Relaxed surfaces of La3IrGe2 (Pnma)

Miller indices refer to the conventional cell with roughly a = 12.2 Å, b = 4.4 Å, c = 11.4 Å. A slab's termination, or an adsorbate's site, needn't be the most stable one. Unless it was free, the lattice is the bulk crystal's, which may come from another functional.

A (101) slab (16 Ge, 8 Ir and 24 La atoms), relaxed in PBEsol:
48
Lattice="4.4047 0 0 0 16.7239 0 0 0 31.9277" pbc="T T F"
La 1.101 4.381 7.962
La 3.304 0.834 8.371
La 1.101 8.313 9.181
Ge 3.304 6.105 9.368
Ir 3.304 3.489 9.641
Ge 3.304 14.837 9.603
Ge 1.101 2.063 9.995
La 1.101 12.513 10.169
Ge 3.304 10.214 10.276
La 1.101 4.883 11.315
La 1.101 15.921 11.448
Ir 1.101 9.618 11.614
Ir 3.304 13.914 11.922
La 3.304 1.937 12.34
La 3.304 7.776 12.38
La 3.304 11.12 13.18
Ge 1.101 13.345 13.234
Ge 3.304 4.755 13.567
Ir 1.101 3.359 13.982
Ge 1.101 9.05 14.245
Ge 1.101 0.761 14.363
La 3.304 15.143 14.542
La 1.101 5.871 15.429
La 3.304 2.558 15.808
La 1.101 12.033 16.12
La 3.304 8.719 16.499
La 1.101 16.171 17.386
Ge 3.304 13.83 17.564
Ge 3.304 5.54 17.683
Ir 3.304 11.231 17.946
Ge 1.101 9.836 18.361
Ge 3.304 1.245 18.694
La 1.101 3.471 18.748
La 1.101 6.815 19.548
La 1.101 12.654 19.588
Ir 1.101 0.677 20.006
Ir 3.304 4.972 20.314
La 3.304 15.393 20.48
La 3.304 9.708 20.613
Ge 1.101 4.377 21.652
La 3.304 2.077 21.758
Ge 3.304 12.528 21.933
Ir 1.101 11.101 22.287
Ge 1.101 16.478 22.325
Ge 1.101 8.485 22.559
La 3.304 6.278 22.747
La 1.101 13.756 23.557
La 3.304 10.209 23.966

A (201) slab (16 Ge, 8 Ir and 24 La atoms), relaxed in PBEsol:
48
Lattice="4.4047 0 0 0 25.9318 0 0 0 27.4776" pbc="T T F"
Ge 3.304 1.44 8.025
La 1.101 3.093 9.342
La 1.101 25.391 9.273
La 3.304 6.19 9.362
La 1.101 21.096 9.662
Ge 3.304 9.128 9.801
La 1.101 16.952 9.769
Ge 3.304 23.241 10.084
Ir 1.101 7.89 10.347
Ir 3.304 1.42 10.511
Ge 3.304 19.058 10.568
La 1.101 10.736 11.037
La 3.304 13.768 11.273
Ge 1.101 5.56 11.548
Ir 1.101 23.136 11.536
Ir 3.304 16.655 11.624
Ge 1.101 1.297 11.896
La 3.304 3.462 12.519
La 3.304 7.669 12.506
Ge 1.101 15.447 12.497
La 3.304 25.06 12.533
La 1.101 18.54 12.791
La 3.304 21.632 12.851
Ge 3.304 11.235 13.245
Ge 1.101 23.418 14.233
La 1.101 13.022 14.627
La 3.304 16.114 14.686
La 1.101 9.593 14.945
La 1.101 1.052 14.971
La 1.101 5.26 14.958
Ge 3.304 19.207 14.981
Ge 3.304 7.425 15.582
Ge 3.304 3.162 15.93
Ir 3.304 11.518 15.941
Ir 1.101 17.999 15.854
La 1.101 20.886 16.204
La 3.304 23.917 16.441
Ge 1.101 15.596 16.91
Ir 1.101 7.302 16.966
Ir 3.304 0.832 17.13
Ge 1.101 11.413 17.394
La 3.304 17.702 17.708
Ge 1.101 25.525 17.677
La 3.304 13.558 17.816
La 1.101 2.532 18.116
La 3.304 5.629 18.136
La 3.304 9.263 18.205
Ge 1.101 7.281 19.453

A (100) slab (8 Ge, 4 Ir and 12 La atoms), relaxed in PBEsol:
24
Lattice="4.4047 0 0 0 11.4422 0 0 0 27.4277" pbc="T T F"
Ge 3.304 2.391 7.995
La 1.101 4.385 8.324
La 3.304 11.012 8.93
Ir 1.101 1.548 9.06
Ge 3.304 5.678 10.108
La 1.101 8.004 10.39
La 3.304 2.246 11.065
Ge 1.101 11.382 11.149
Ir 3.304 7.289 12.169
La 1.101 5.088 12.309
La 3.304 10.086 12.97
Ge 1.101 7.959 13.484
Ge 3.304 3.483 13.944
La 1.101 1.356 14.458
La 3.304 6.354 15.119
Ir 1.101 4.153 15.259
Ge 3.304 0.06 16.279
La 1.101 9.196 16.362
La 3.304 3.438 17.038
Ge 1.101 5.764 17.32
Ir 3.304 9.894 18.368
La 1.101 0.43 18.498
La 3.304 7.057 19.104
Ge 1.101 9.051 19.433

A (102) slab (16 Ge, 8 Ir and 24 La atoms), relaxed in PBEsol with the first 24 atoms held:
48
Lattice="4.4047 0 0 0 26.944 0 0 0 28.8054" pbc="T T F"
Ge 3.304 6.178 12.032
La 3.304 14.007 12.32
Ge 3.304 10.627 12.385
La 3.304 20.764 12.365
La 1.101 8.336 12.737
Ge 1.101 22.969 12.915
La 1.101 17.289 13
Ir 1.101 5.247 13.158
La 3.304 3.28 13.252
Ge 3.304 0.079 13.39
Ir 1.101 25.562 13.386
Ge 1.101 14.499 14.448
Ir 3.304 15.96 14.452
La 1.101 11.297 14.586
Ir 3.304 9.331 14.68
La 3.304 24.232 14.838
Ge 3.304 18.553 14.923
La 3.304 6.241 15.101
La 1.101 0.571 15.518
Ge 1.101 3.951 15.453
La 1.101 20.758 15.473
Ge 1.101 8.4 15.806
La 1.101 16.818 16.459
La 3.304 13.661 16.558
La 1.101 1.46 7.917
Ir 3.304 0.078 9.192
Ge 1.101 25.77 9.245
Ge 3.304 2.577 9.851
La 1.101 4.759 10.389
La 3.304 24.706 11.2
La 1.101 0.938 11.403
La 3.304 2.855 17.248
Ge 3.304 22.156 17.202
La 3.304 9.779 17.482
Ge 3.304 26.578 17.569
La 1.101 24.295 17.792
Ge 1.101 11.937 18.038
La 3.304 19.234 18.229
Ir 1.101 21.324 18.357
Ir 1.101 14.527 18.561
Ge 3.304 16.002 18.653
La 1.101 0.35 19.727
La 3.304 13.188 19.9
Ir 3.304 25.385 19.876
Ge 1.101 19.786 20.309
La 3.304 22.283 20.369
La 1.101 16.753 20.553
Ge 1.101 24.509 20.8
